Relaxed structures from a DFT study of these cases:
- a Si dangling bond (backed by three Si, a model of the Pb1 centre) with added O near the interface of Si4O5N2 on Si(001)
- a Si dangling bond (backed by three Si, a model of the Pb1 centre) near the interface of Si4O5N2 on Si(001)

They can include metastable forms and reference structures, such as a clean host or a free molecule. Learned potentials proposed many of the starting structures, and made any amorphous part.

A periodic cell (H5N22O55Si154, charge -1), relaxed in r2SCAN:
236
Lattice="11.5491 0 0 0 11.5491 0 -0.5436 -0.5228 28.8671" pbc="T T T"
O 0.377 11.331 0.309
O 3.283 11.299 0.313
O 10.873 7.237 0.381
Si 10.283 11.404 0.47
Si 2.187 3.55 0.618
Si 9.308 3.851 0.583
O 5.108 6.02 0.577
Si 4.477 7.516 0.608
Si 4.925 11.239 0.607
Si 5.194 3.286 0.819
Si 2.133 7.56 0.887
Si 9.398 7.43 1.083
Si 1.828 11.313 1.119
Si 9.546 1.778 1.799
O 5.378 8.046 1.869
Si 5.433 5.245 2.025
Si 1.754 5.517 2.005
Si 9.504 9.584 1.97
Si 5.462 1.449 2.121
Si 1.821 1.81 2.199
Si 9.319 5.488 2.276
Si 5.467 9.643 2.278
Si 1.774 9.368 2.351
Si 7.559 1.706 3.251
Si 11.339 1.846 3.396
Si 11.372 5.543 3.424
Si 7.331 5.58 3.439
Si 7.559 9.638 3.376
Si 3.607 5.563 3.488
Si 11.304 9.457 3.505
Si 3.669 1.721 3.613
Si 3.63 9.564 3.732
Si 7.451 3.624 4.74
Si 7.461 7.599 4.703
Si 7.536 -0.081 4.809
Si 11.324 7.493 4.799
Si 11.335 11.442 4.777
Si 3.665 3.685 4.899
Si 11.347 3.689 4.852
Si 3.665 7.51 4.865
Si 3.598 11.449 5.041
Si 9.378 7.524 6.127
Si 1.715 3.674 6.229
Si 5.601 3.656 6.217
Si 9.382 3.686 6.156
Si 1.703 7.53 6.178
Si 5.605 7.549 6.182
Si 5.616 11.421 6.215
Si 9.441 11.434 6.178
Si 1.632 -0.114 6.254
Si 5.62 5.617 7.547
Si 9.392 5.62 7.531
Si 1.683 9.471 7.53
Si 5.587 9.476 7.548
Si 9.418 9.472 7.501
Si 1.696 1.778 7.613
Si 5.588 1.756 7.596
Si 9.421 1.781 7.565
Si 1.717 5.623 7.569
Si 3.649 1.747 8.927
Si 7.506 1.753 8.941
Si 3.671 5.628 8.911
Si 7.508 5.624 8.943
Si 11.328 5.625 8.919
Si 3.622 9.493 8.869
Si 7.513 9.486 8.902
Si 11.331 9.481 8.898
Si 11.334 1.775 8.955
Si 3.639 7.592 10.25
Si 3.637 -0.174 10.287
Si 7.503 -0.165 10.318
Si 11.353 -0.166 10.31
Si 3.662 3.675 10.261
Si 7.5 3.678 10.274
Si 11.352 3.692 10.292
Si -0.194 7.582 10.267
Si 7.511 7.578 10.273
Si 9.416 3.643 11.618
Si 1.75 3.656 11.637
Si 5.579 3.685 11.629
Si 9.443 7.603 11.624
Si 5.565 7.658 11.604
Si 1.743 -0.175 11.689
Si 5.547 -0.163 11.663
Si 9.436 -0.158 11.682
Si 1.729 7.557 11.652
Si 9.465 5.614 12.843
Si 5.524 5.696 12.847
Si 5.55 1.758 13.018
Si 1.741 5.587 12.964
Si 1.733 1.753 13.062
Si 9.429 1.758 13.057
Si 1.79 9.458 13.08
Si 5.602 9.52 13.11
Si 9.435 9.491 13.074
Si 7.501 5.778 14.045
Si -0.227 5.44 14.251
Si 3.684 5.674 14.31
Si -0.196 1.706 14.444
Si 7.468 1.726 14.385
Si 3.664 1.809 14.441
Si -0.164 9.416 14.399
Si 3.703 9.455 14.53
Si 7.544 9.622 14.516
Si 7.323 3.862 15.291
Si -0.133 7.363 15.533
Si 7.523 7.548 15.599
Si 3.608 3.808 15.748
Si -0.188 -0.243 15.812
Si 3.733 -0.106 15.822
Si -0.27 3.614 15.836
Si 3.732 7.471 15.88
Si 7.617 -0.017 16.058
Si 9.065 3.865 16.751
Si 5.619 4.445 16.809
Si 9.483 7.088 16.786
Si 1.68 6.883 16.934
Si 1.746 0.168 17.031
H 1.724 1.667 17.035
Si 5.78 6.798 16.966
Si 1.699 4.372 17.065
Si 5.581 -0.05 17.319
N 9.289 5.431 17.419
Si 9.68 -0.043 17.479
O 8.303 2.758 17.772
O 1.375 7.854 18.231
O 5.371 10.105 18.224
N 5.653 1.34 18.428
O 6.042 3.947 18.353
N 9.774 7.638 18.422
O 10.251 1.126 18.515
O 1.988 3.7 18.542
O 6.292 6.969 18.521
O 9.462 10.237 18.469
Si 6.905 2.592 18.607
Si 9.709 6.007 18.957
Si 1.852 -0.058 19.368
Si 9.384 8.938 19.436
O 11.149 5.449 19.455
N 3.569 -0.109 19.623
O 3.421 8.665 19.572
Si 4.439 9.933 19.573
Si 1.811 8.373 19.696
Si 4.548 1.317 19.797
N 1.052 1.485 19.949
Si 7.146 7.05 19.908
Si 10.871 1.331 20.024
Si 1.933 3.036 20.027
N 7.801 8.657 20.033
O 7.42 2.302 20.102
N 8.496 5.915 20.131
N 1.188 9.99 20.057
N 3.497 2.527 20.564
O 1.368 7.098 20.678
O 7.564 -0.314 20.819
Si 0.454 5.697 20.826
O 10.377 9.034 20.77
O 5.421 9.697 20.835
O 10.591 -0.002 20.88
O 10.153 2.514 20.876
O 1.333 4.287 20.962
H 6.149 6.813 20.95
Si 7.028 9.731 21.105
Si 7.064 1.177 21.24
Si -0.102 10.212 21.182
N 5.382 1.161 21.343
Si 9.034 5.653 21.746
N 10.764 5.865 22.028
H 2.911 0.549 22.091
Si 3.9 1.629 22.079
O 8.626 4.161 22.221
Si 9.267 2.685 22.255
O 8.019 1.653 22.451
O 8.15 6.733 22.548
O 7.352 9.277 22.635
O 0.547 10.446 22.654
O 5.719 7.417 23.387
Si 7.302 7.821 23.373
O 10.209 2.466 23.537
O 3.991 2.069 23.643
Si 10.994 6.145 23.729
H 1.012 4.458 23.801
O 10.893 7.731 24.082
Si 1.026 10.941 24.158
N 0.872 5.353 24.252
O 3.315 8.13 24.287
O 2.54 -0.023 24.351
H 7.245 4.415 24.437
O 9.67 5.543 24.453
O 0.088 0.612 24.639
Si 4.769 7.518 24.694
Si 3.62 1.06 24.913
Si 10.491 1.704 24.938
N 7.913 7.766 24.968
N 0.915 9.522 25.078
N 7.233 4.981 25.275
Si 10.932 8.795 25.329
O 9.829 9.989 25.325
O 4.945 0.272 25.406
O 4.684 6.042 25.397
Si 8.529 6.115 25.463
Si 2.225 8.512 25.459
O 9.198 0.953 25.559
N 5.426 8.624 25.833
Si 1.358 5.512 25.909
O 10.959 2.824 25.98
O 1.777 7.061 25.977
N 7.295 10.562 26.024
O 3.082 1.969 26.133
Si 7.107 8.835 26.071
Si 5.822 5.175 26.212
Si 8.926 11.034 26.194
O 2.539 4.49 26.355
O 2.976 9.338 26.619
Si 5.948 -0.086 26.653
O 10.813 8.074 26.735
N 5.142 3.7 26.81
Si 3.442 3.317 27.004
N 0.041 5.262 26.979
N 9.073 6.245 27.054
Si 4.466 9.088 27.16
O 6.488 1.294 27.312
Si -0.403 3.669 27.345
O 6.387 6.057 27.462
O 7.49 8.413 27.594
Si 10.856 6.712 27.677
O 9.265 11.029 27.788
Si 6.098 2.756 27.933
N 5.09 10.538 27.871
Si 7.748 6.819 27.958
O 0.733 2.837 28.154
O 4.385 7.887 28.221
O 0.874 7.247 28.341
O 9.933 3.61 28.387
O 7.459 3.431 28.474
N 3.197 2.994 28.716

A periodic cell (H5N22O55Si154, net moment 1 μB), relaxed in r2SCAN:
236
Lattice="11.5491 0 0 0 11.5491 0 -0.5436 -0.5228 28.8671" pbc="T T T"
O 10.93 7.246 0.14
O 3.283 11.385 0.326
O 0.394 11.459 0.282
Si 10.302 11.453 0.492
Si 9.296 3.847 0.554
O 5.35 5.98 0.572
Si 4.654 7.44 0.58
Si 4.924 11.259 0.613
Si 2.199 3.571 0.665
Si 2.361 7.179 0.696
Si 5.198 3.264 0.82
Si 9.492 7.451 0.982
O 1.685 8.623 1.031
Si 1.829 11.512 1.129
Si 9.546 1.803 1.811
O 5.514 8.049 1.825
Si 9.552 9.59 1.936
Si 5.532 5.197 2.044
Si 5.482 1.441 2.133
Si 1.787 5.447 2.078
Si 9.383 5.522 2.212
Si 1.838 1.917 2.264
Si 5.497 9.644 2.25
Si 1.725 9.611 2.361
Si 7.576 1.716 3.263
Si 7.592 9.638 3.35
Si 11.337 1.879 3.413
Si 7.416 5.585 3.437
Si 11.385 5.56 3.439
Si 3.678 5.536 3.484
Si 11.293 9.479 3.536
Si 3.701 1.715 3.634
Si 3.641 9.517 3.678
Si 7.504 3.632 4.748
Si 7.492 7.608 4.693
Si 7.567 -0.088 4.798
Si 11.341 -0.079 4.794
Si 3.683 7.487 4.848
Si 11.346 7.505 4.809
Si 3.719 3.674 4.919
Si 11.368 3.707 4.874
Si 3.61 11.406 5.011
Si 9.396 7.529 6.132
Si 9.452 -0.107 6.192
Si 1.753 3.68 6.229
Si 5.65 3.66 6.226
Si 9.41 3.692 6.18
Si 1.73 7.524 6.176
Si 5.626 7.547 6.164
Si 1.657 11.429 6.246
Si 5.632 11.403 6.192
Si 5.642 5.624 7.546
Si 9.408 5.629 7.542
Si 1.701 9.467 7.526
Si 5.606 9.47 7.538
Si 9.437 9.474 7.506
Si 5.616 1.742 7.581
Si 1.723 1.776 7.604
Si 9.442 1.783 7.579
Si 1.739 5.623 7.573
Si 3.675 1.746 8.915
Si 7.521 1.745 8.942
Si 3.692 5.63 8.91
Si 7.523 5.628 8.948
Si 11.347 5.626 8.921
Si 3.641 9.49 8.863
Si 7.527 9.483 8.901
Si 11.351 9.478 8.897
Si 11.362 1.77 8.952
Si 3.654 7.592 10.249
Si -0.177 -0.169 10.307
Si 3.654 -0.175 10.278
Si 7.517 -0.171 10.319
Si -0.182 3.688 10.287
Si 3.68 3.672 10.253
Si 7.509 3.674 10.269
Si -0.179 7.581 10.269
Si 7.524 7.58 10.278
Si 9.428 3.637 11.609
Si 1.765 3.654 11.629
Si 5.589 3.682 11.627
Si 9.457 7.603 11.625
Si 5.576 7.658 11.607
Si 1.76 -0.177 11.683
Si 5.558 -0.166 11.66
Si 9.452 -0.162 11.678
Si 1.742 7.556 11.651
Si 9.474 5.607 12.835
Si 5.531 5.692 12.845
Si 5.557 1.754 13.014
Si 9.438 1.755 13.05
Si 1.75 5.582 12.957
Si 1.742 1.751 13.054
Si 1.8 9.458 13.078
Si 5.61 9.52 13.11
Si 9.445 9.49 13.073
Si 7.511 5.771 14.039
Si -0.22 5.432 14.243
Si 3.688 5.67 14.307
Si -0.188 1.705 14.436
Si 7.476 1.72 14.378
Si 3.669 1.809 14.434
Si -0.156 9.416 14.397
Si 3.708 9.456 14.528
Si 7.552 9.622 14.513
Si 7.324 3.855 15.284
Si -0.129 7.358 15.523
Si 7.525 7.545 15.588
Si 3.607 3.804 15.746
Si -0.187 -0.24 15.808
Si 3.732 -0.103 15.817
Si -0.268 3.608 15.833
Si 3.729 7.47 15.872
Si 7.618 -0.017 16.057
Si 9.063 3.854 16.747
Si 5.619 4.441 16.798
Si 9.483 7.079 16.772
Si 5.776 6.794 16.946
Si 1.679 6.875 16.926
Si 1.744 0.171 17.026
H 1.726 1.67 17.04
Si 1.698 4.367 17.065
Si 5.577 -0.044 17.312
N 9.282 5.423 17.409
Si 9.679 -0.044 17.477
O 8.3 2.755 17.781
O 1.363 7.843 18.225
O 5.359 10.106 18.208
O 6.038 3.95 18.346
N 5.649 1.339 18.436
N 9.771 7.628 18.412
O 10.24 1.11 18.536
O 6.28 6.97 18.504
O 9.473 10.228 18.461
Si 6.899 2.596 18.61
O 1.979 3.704 18.551
Si 9.697 6 18.944
Si 1.842 -0.06 19.362
Si 9.385 8.929 19.42
O 11.129 5.433 19.454
N 3.558 -0.11 19.618
O 3.412 8.66 19.558
Si 4.425 9.933 19.551
Si 1.803 8.369 19.683
Si 4.538 1.314 19.799
Si 7.133 7.056 19.883
Si 10.866 1.315 20.04
N 1.043 1.481 19.953
Si 1.92 3.032 20.031
N 7.796 8.659 20.01
O 7.4 2.319 20.115
N 8.481 5.917 20.12
N 1.182 9.984 20.053
N 3.481 2.519 20.575
O 1.355 7.095 20.674
O 7.556 -0.304 20.802
Si 0.441 5.696 20.812
O 10.369 9.018 20.763
O 5.409 9.699 20.811
O 10.606 -0.012 20.919
O 10.144 2.497 20.891
H 6.138 6.828 20.931
O 1.321 4.29 20.973
Si 7.014 9.741 21.065
Si 7.047 1.181 21.239
Si -0.103 10.184 21.184
N 5.366 1.154 21.353
Si 9.011 5.643 21.728
N 10.747 5.873 22.023
H 2.899 0.518 22.094
Si 3.876 1.61 22.08
O 8.624 4.153 22.223
Si 9.254 2.67 22.261
O 8 1.647 22.459
O 8.089 6.69 22.553
O 7.318 9.271 22.599
O 0.547 10.352 22.672
Si 7.222 7.817 23.31
O 5.631 7.438 23.358
O 10.182 2.452 23.557
O 3.937 2.053 23.65
H 1.308 4.8 23.711
Si 10.962 6.176 23.71
O 10.788 7.761 24.061
Si 1.013 10.881 24.162
H 7.083 4.37 24.312
N 0.871 5.494 24.304
O 2.517 -0.07 24.376
O 9.652 5.539 24.448
O 3.214 8.088 24.352
O 0.052 0.545 24.609
Si 4.702 7.519 24.683
Si 3.579 1.044 24.92
Si 10.494 1.666 24.93
N 7.83 7.75 24.91
N 7.109 4.948 25.14
N 0.879 9.483 25.138
Si 8.381 6.086 25.299
Si 10.902 8.759 25.342
O 4.919 0.28 25.414
O 4.599 6.028 25.357
O 9.786 9.92 25.436
O 9.209 0.929 25.588
Si 2.193 8.501 25.567
N 5.379 8.631 25.809
O 11.028 2.767 25.972
Si 1.352 5.555 25.964
Si 7.061 8.838 26.023
N 7.27 10.561 26.015
O 3.034 1.949 26.147
Si 5.736 5.143 26.141
Si 8.897 11.027 26.237
O 1.81 7.08 26.259
O 2.478 4.468 26.376
Si 5.933 -0.07 26.648
O 10.88 7.907 26.712
O 2.962 9.373 26.678
N 5.098 3.679 26.785
N 8.867 6.151 26.923
Si 3.404 3.295 27.013
N -0.005 5.244 26.98
Si 4.467 9.108 27.17
O 6.501 1.308 27.289
Si -0.392 3.606 27.339
O 6.303 6.053 27.371
Si 10.456 6.498 27.401
O 7.464 8.389 27.54
O 9.213 11.03 27.831
Si 6.078 2.758 27.919
Si 7.633 6.801 27.928
N 5.094 10.554 27.876
O 0.725 2.846 28.211
O 4.436 7.893 28.217
O 9.878 3.575 28.293
O 7.422 3.466 28.476
N 3.193 3.017 28.735

A periodic cell (H5N22O55Si154, charge +1), relaxed in r2SCAN:
236
Lattice="11.5491 0 0 0 11.5491 0 -0.5436 -0.5228 28.8671" pbc="T T T"
O 0.37 11.329 0.347
O 10.868 7.229 0.381
O 3.282 11.304 0.351
Si 10.272 11.409 0.461
Si 2.189 3.546 0.595
Si 9.302 3.857 0.568
O 5.104 6.015 0.583
Si 4.49 7.518 0.599
Si 4.934 11.247 0.596
Si 5.195 3.28 0.801
Si 2.141 7.563 0.872
Si 9.39 7.426 1.068
Si 1.824 11.314 1.129
Si 9.535 1.785 1.81
O 5.39 8.05 1.863
Si 5.435 5.24 2.024
Si 1.752 5.515 2.026
Si 9.487 9.578 1.978
Si 5.469 1.455 2.131
Si 1.811 1.826 2.227
Si 9.316 5.488 2.279
Si 5.467 9.638 2.291
Si 1.765 9.348 2.376
Si 7.56 1.706 3.263
Si 11.327 1.849 3.399
Si 11.365 5.536 3.422
Si 7.331 5.576 3.441
Si 7.554 9.64 3.392
Si 3.607 5.545 3.489
Si 11.287 9.468 3.504
Si 3.672 1.715 3.613
Si 3.623 9.553 3.74
Si 7.461 7.596 4.71
Si 7.537 -0.081 4.823
Si 7.451 3.627 4.751
Si 11.327 7.49 4.804
Si 11.331 11.441 4.796
Si 3.663 3.676 4.916
Si 11.342 3.692 4.87
Si 3.67 7.493 4.878
Si 3.6 11.436 5.053
Si 9.376 7.526 6.128
Si 9.435 -0.112 6.192
Si 1.713 3.671 6.236
Si 5.602 3.653 6.224
Si 9.378 3.686 6.165
Si 1.703 7.528 6.179
Si 5.608 7.545 6.188
Si 5.618 11.419 6.224
Si 1.631 -0.114 6.262
Si 9.397 5.621 7.534
Si 1.69 9.466 7.537
Si 9.421 9.47 7.505
Si 1.697 1.777 7.623
Si 5.586 1.755 7.605
Si 9.423 1.783 7.575
Si 1.718 5.62 7.574
Si 5.615 5.614 7.553
Si 5.589 9.473 7.553
Si 3.649 1.746 8.934
Si 7.506 1.752 8.944
Si 3.67 5.628 8.914
Si 7.509 5.626 8.94
Si 11.328 5.628 8.921
Si 3.627 9.489 8.875
Si 7.514 9.485 8.905
Si 11.332 9.481 8.899
Si 11.333 1.774 8.96
Si -0.189 -0.168 10.309
Si 3.64 -0.174 10.29
Si 7.506 -0.166 10.316
Si -0.193 3.694 10.291
Si 3.66 3.677 10.262
Si 7.501 3.68 10.27
Si -0.189 7.58 10.266
Si 3.641 7.589 10.252
Si 7.513 7.576 10.271
Si 9.418 3.643 11.614
Si 1.75 3.658 11.64
Si 5.579 3.687 11.627
Si 9.445 7.605 11.622
Si 5.567 7.658 11.606
Si 1.744 -0.175 11.692
Si 5.551 -0.164 11.664
Si 9.439 -0.159 11.677
Si 1.73 7.559 11.654
Si 9.468 5.614 12.837
Si 5.521 5.696 12.844
Si 5.553 1.761 13.013
Si 9.434 1.757 13.048
Si 1.744 5.59 12.961
Si 1.736 1.753 13.059
Si 1.795 9.457 13.081
Si 5.605 9.519 13.108
Si 9.438 9.491 13.069
Si 7.503 5.779 14.044
Si -0.226 5.44 14.251
Si 3.683 5.676 14.313
Si -0.194 1.705 14.444
Si 7.473 1.726 14.383
Si 3.666 1.809 14.441
Si -0.164 9.418 14.399
Si 3.705 9.458 14.531
Si 7.547 9.624 14.514
Si 7.322 3.862 15.283
Si -0.129 7.364 15.53
Si 7.523 7.551 15.592
Si 3.61 3.808 15.745
Si -0.183 -0.242 15.808
Si 3.735 -0.104 15.821
Si -0.265 3.615 15.83
Si 3.734 7.474 15.88
Si 7.619 -0.016 16.054
Si 9.065 3.865 16.752
Si 5.623 4.447 16.808
Si 9.483 7.087 16.787
Si 1.68 6.887 16.939
Si 1.747 0.17 17.034
H 1.72 1.669 17.019
Si 5.783 6.802 16.967
Si 1.703 4.374 17.07
Si 5.582 -0.048 17.324
N 9.291 5.431 17.412
Si 9.685 -0.042 17.483
O 8.302 2.756 17.762
O 1.371 7.86 18.227
O 5.372 10.105 18.217
O 6.048 3.949 18.345
N 5.654 1.343 18.423
N 9.771 7.638 18.416
O 10.255 1.129 18.51
O 1.991 3.696 18.537
O 6.297 6.971 18.515
O 9.461 10.234 18.459
Si 6.907 2.591 18.608
Si 9.709 6.008 18.957
Si 1.855 -0.057 19.375
O 11.15 5.451 19.447
Si 9.383 8.938 19.435
N 3.572 -0.108 19.616
O 3.422 8.665 19.561
Si 4.44 9.932 19.57
Si 1.812 8.376 19.695
Si 4.549 1.318 19.797
N 1.054 1.485 19.945
Si 7.145 7.051 19.909
Si 10.873 1.333 20.024
Si 1.935 3.036 20.028
N 7.801 8.657 20.03
O 7.425 2.301 20.099
N 8.495 5.915 20.127
N 1.191 9.992 20.057
N 3.499 2.529 20.561
O 1.368 7.099 20.672
O 7.565 -0.314 20.814
Si 0.456 5.698 20.82
O 10.378 9.033 20.763
O 5.422 9.696 20.831
O 10.59 -0.003 20.874
O 10.153 2.517 20.87
H 6.144 6.812 20.947
O 1.334 4.288 20.957
Si 7.028 9.733 21.103
Si 7.067 1.176 21.239
Si -0.104 10.212 21.18
N 5.384 1.163 21.34
Si 9.034 5.651 21.742
N 10.764 5.865 22.023
H 2.913 0.551 22.09
Si 3.902 1.631 22.077
Si 9.268 2.685 22.25
O 8.626 4.162 22.221
O 8.022 1.652 22.45
O 8.152 6.73 22.55
O 7.353 9.278 22.634
O 0.54 10.443 22.655
O 5.719 7.418 23.386
Si 7.302 7.821 23.366
O 10.213 2.465 23.53
O 3.992 2.068 23.644
Si 10.994 6.144 23.722
H 1.046 4.479 23.784
O 10.888 7.729 24.084
Si 1.023 10.938 24.154
N 0.874 5.359 24.254
O 3.311 8.135 24.292
O 2.539 -0.031 24.35
H 7.243 4.416 24.434
O 9.677 5.539 24.458
O 0.088 0.609 24.645
Si 4.765 7.522 24.686
Si 3.616 1.054 24.904
Si 10.491 1.703 24.926
N 7.912 7.763 24.967
N 0.911 9.522 25.082
N 7.233 4.978 25.274
Si 10.93 8.794 25.325
O 9.825 9.987 25.326
O 4.941 0.27 25.41
O 4.679 6.047 25.398
Si 8.529 6.114 25.452
Si 2.221 8.514 25.461
O 9.198 0.959 25.56
N 5.426 8.627 25.831
Si 1.358 5.518 25.905
O 10.957 2.825 25.975
O 1.781 7.064 25.994
N 7.297 10.562 26.029
O 3.08 1.961 26.133
Si 7.108 8.834 26.065
Si 5.819 5.18 26.2
Si 8.927 11.038 26.182
O 2.533 4.491 26.364
Si 5.951 -0.084 26.644
O 2.97 9.34 26.63
O 10.807 8.075 26.738
N 5.138 3.702 26.805
Si 3.442 3.313 26.982
N 0.042 5.264 26.986
N 9.067 6.241 27.054
Si 4.464 9.091 27.149
O 6.495 1.292 27.314
Si -0.408 3.671 27.331
O 6.377 6.052 27.465
O 7.484 8.414 27.594
Si 10.833 6.707 27.664
O 9.273 11.037 27.786
Si 6.099 2.756 27.912
Si 7.737 6.819 27.945
N 5.087 10.542 27.873
O 0.722 2.832 28.153
O 4.391 7.898 28.226
O 0.865 7.253 28.348
O 9.934 3.603 28.388
O 7.448 3.439 28.479
N 3.196 2.986 28.713

A periodic cell (H5N22O55Si154, charge +2, net moment 1 μB), relaxed in r2SCAN:
236
Lattice="11.5491 0 0 0 11.5491 0 -0.5436 -0.5228 28.8671" pbc="T T T"
O 10.947 7.275 0.146
O 0.374 11.414 0.267
O 3.268 11.372 0.308
Si 4.736 7.376 0.528
Si 10.278 11.442 0.474
Si 2.222 3.456 0.612
Si 9.304 3.838 0.554
O 5.51 5.971 0.565
Si 4.912 11.25 0.591
Si 5.23 3.249 0.807
Si 2.473 7.042 1
Si 9.495 7.451 0.969
Si 1.811 11.468 1.094
O 1.838 8.491 1.17
Si 9.534 1.792 1.805
O 5.374 8.049 1.849
Si 9.521 9.587 1.926
Si 5.576 5.174 2.046
Si 5.48 1.428 2.125
Si 1.682 5.271 2.102
Si 9.351 5.523 2.202
Si 1.818 1.86 2.258
Si 5.451 9.654 2.253
Si 1.729 9.618 2.409
Si 7.569 1.708 3.26
Si 7.561 9.631 3.337
Si 11.315 1.876 3.407
Si 3.677 5.58 3.426
Si 11.313 5.55 3.476
Si 7.416 5.585 3.468
Si 11.264 9.486 3.525
Si 3.695 1.723 3.614
Si 3.633 9.58 3.728
Si 7.476 7.618 4.7
Si 11.33 -0.079 4.798
Si 7.492 3.622 4.754
Si 3.662 7.514 4.844
Si 11.333 7.519 4.814
Si 7.551 11.455 4.794
Si 3.679 3.696 4.883
Si 11.339 3.689 4.891
Si 3.607 -0.092 5.053
Si 9.38 7.537 6.135
Si 9.435 -0.107 6.19
Si 1.732 3.694 6.225
Si 5.619 3.684 6.202
Si 9.386 3.686 6.195
Si 1.714 7.535 6.178
Si 5.608 7.559 6.162
Si 5.633 11.425 6.208
Si 1.638 -0.104 6.258
Si 5.621 5.636 7.541
Si 9.395 5.633 7.541
Si 1.695 9.476 7.532
Si 5.591 9.482 7.54
Si 9.426 9.48 7.509
Si 1.709 1.792 7.611
Si 5.596 1.771 7.579
Si 9.425 1.78 7.585
Si 1.724 5.632 7.574
Si 3.661 1.756 8.921
Si 7.502 1.764 8.941
Si 3.678 5.64 8.91
Si 7.507 5.639 8.941
Si 11.333 5.636 8.92
Si 3.633 9.5 8.87
Si 7.513 9.492 8.899
Si 11.34 9.487 8.897
Si 11.346 1.781 8.955
Si -0.184 -0.16 10.304
Si 3.645 -0.163 10.284
Si 7.501 -0.157 10.31
Si -0.193 3.7 10.286
Si 3.667 3.685 10.255
Si 7.499 3.691 10.267
Si -0.187 7.589 10.266
Si 3.645 7.598 10.251
Si 7.512 7.588 10.272
Si 9.417 3.649 11.607
Si 1.752 3.664 11.631
Si 5.581 3.691 11.626
Si 9.446 7.614 11.619
Si 5.57 7.666 11.609
Si 1.747 -0.167 11.686
Si 5.551 -0.159 11.663
Si 9.44 -0.152 11.666
Si 1.732 7.568 11.651
Si 9.469 5.619 12.828
Si 5.518 5.699 12.844
Si 5.55 1.766 13.012
Si 9.432 1.762 13.041
Si 1.745 5.596 12.953
Si 1.736 1.761 13.052
Si 1.795 9.466 13.078
Si 5.602 9.527 13.109
Si 9.437 9.501 13.063
Si 7.508 5.779 14.041
Si -0.227 5.444 14.243
Si 3.679 5.68 14.312
Si -0.197 1.71 14.435
Si 7.475 1.724 14.378
Si 3.661 1.815 14.437
Si -0.167 9.426 14.394
Si 3.703 9.465 14.53
Si 7.548 9.63 14.511
Si 7.311 3.86 15.276
Si -0.128 7.368 15.518
Si 7.518 7.553 15.583
Si 3.602 3.81 15.742
Si -0.186 -0.234 15.804
Si 3.728 -0.097 15.818
Si -0.265 3.619 15.82
Si 3.727 7.481 15.875
Si 7.617 -0.013 16.053
Si 9.058 3.859 16.747
Si 5.616 4.448 16.803
Si 9.482 7.085 16.774
Si 1.674 6.889 16.934
Si 1.741 0.174 17.032
H 1.714 1.672 17.031
Si 5.775 6.803 16.953
Si 1.697 4.376 17.071
Si 5.577 -0.04 17.316
N 9.285 5.427 17.401
Si 9.682 -0.04 17.481
O 8.297 2.759 17.767
O 1.355 7.858 18.226
O 5.363 10.107 18.203
O 6.042 3.954 18.341
N 5.65 1.344 18.428
N 9.77 7.632 18.407
O 10.243 1.12 18.526
O 1.98 3.702 18.544
O 6.288 6.969 18.504
O 9.471 10.23 18.453
Si 6.899 2.597 18.609
Si 9.702 6.004 18.944
Si 1.847 -0.057 19.372
O 11.137 5.439 19.443
Si 9.386 8.934 19.421
O 3.414 8.663 19.548
Si 4.429 9.934 19.55
N 3.563 -0.107 19.611
Si 1.807 8.376 19.687
Si 4.542 1.317 19.797
N 1.048 1.483 19.95
Si 7.139 7.056 19.888
Si 10.87 1.321 20.034
Si 1.926 3.034 20.03
N 7.799 8.659 20.011
O 7.409 2.316 20.108
N 8.489 5.916 20.121
N 1.189 9.989 20.066
N 3.487 2.522 20.571
O 1.363 7.097 20.67
O 7.56 -0.306 20.802
Si 0.451 5.698 20.803
O 10.372 9.021 20.759
O 5.413 9.697 20.809
O 10.602 -0.008 20.906
O 10.149 2.505 20.881
H 6.144 6.824 20.935
O 1.332 4.295 20.965
Si 7.017 9.741 21.067
Si 7.054 1.18 21.237
Si -0.107 10.192 21.186
N 5.372 1.156 21.348
Si 9.025 5.638 21.727
N 10.763 5.871 22.021
H 2.903 0.522 22.092
Si 3.883 1.612 22.076
O 8.639 4.153 22.231
Si 9.264 2.667 22.256
O 8.007 1.648 22.455
O 8.107 6.682 22.561
O 7.323 9.265 22.6
O 0.524 10.373 22.683
Si 7.232 7.809 23.305
O 5.639 7.431 23.353
O 10.199 2.434 23.545
O 3.95 2.048 23.65
H 1.435 4.953 23.699
Si 10.978 6.184 23.705
O 10.774 7.771 24.039
Si 1.007 10.885 24.17
H 7.125 4.348 24.299
N 0.889 5.524 24.331
O 2.515 -0.073 24.373
O 3.208 8.057 24.364
O 9.689 5.532 24.463
O 0.061 0.548 24.661
Si 4.706 7.498 24.671
Si 3.58 1.036 24.908
Si 10.486 1.668 24.93
N 7.838 7.734 24.911
N 7.139 4.929 25.126
N 0.881 9.473 25.134
O 4.612 6.002 25.336
Si 8.404 6.074 25.29
Si 10.9 8.756 25.324
O 4.91 0.265 25.421
O 9.786 9.915 25.439
O 9.195 0.928 25.579
Si 2.194 8.496 25.574
N 5.382 8.605 25.809
O 10.97 2.797 25.977
Si 1.379 5.572 25.982
Si 7.067 8.822 26.017
N 7.266 10.544 26.006
O 3.041 1.949 26.139
Si 5.761 5.129 26.11
Si 8.889 11.025 26.22
O 1.85 7.088 26.332
O 2.508 4.485 26.401
Si 5.934 -0.089 26.638
O 10.893 7.894 26.692
O 2.967 9.398 26.662
N 5.123 3.669 26.776
N 8.889 6.131 26.923
Si 3.43 3.289 26.989
N 0.045 5.251 27.034
Si 4.463 9.099 27.147
O 6.501 1.282 27.295
Si -0.376 3.606 27.343
O 6.316 6.053 27.34
Si 10.47 6.5 27.403
O 7.471 8.378 27.539
O 9.192 11.037 27.822
Si 6.109 2.747 27.896
Si 7.648 6.788 27.908
N 5.101 10.527 27.878
O 0.756 2.79 28.159
O 4.369 7.864 28.191
O 7.469 3.445 28.426
O 9.954 3.603 28.38
N 3.224 3.009 28.728
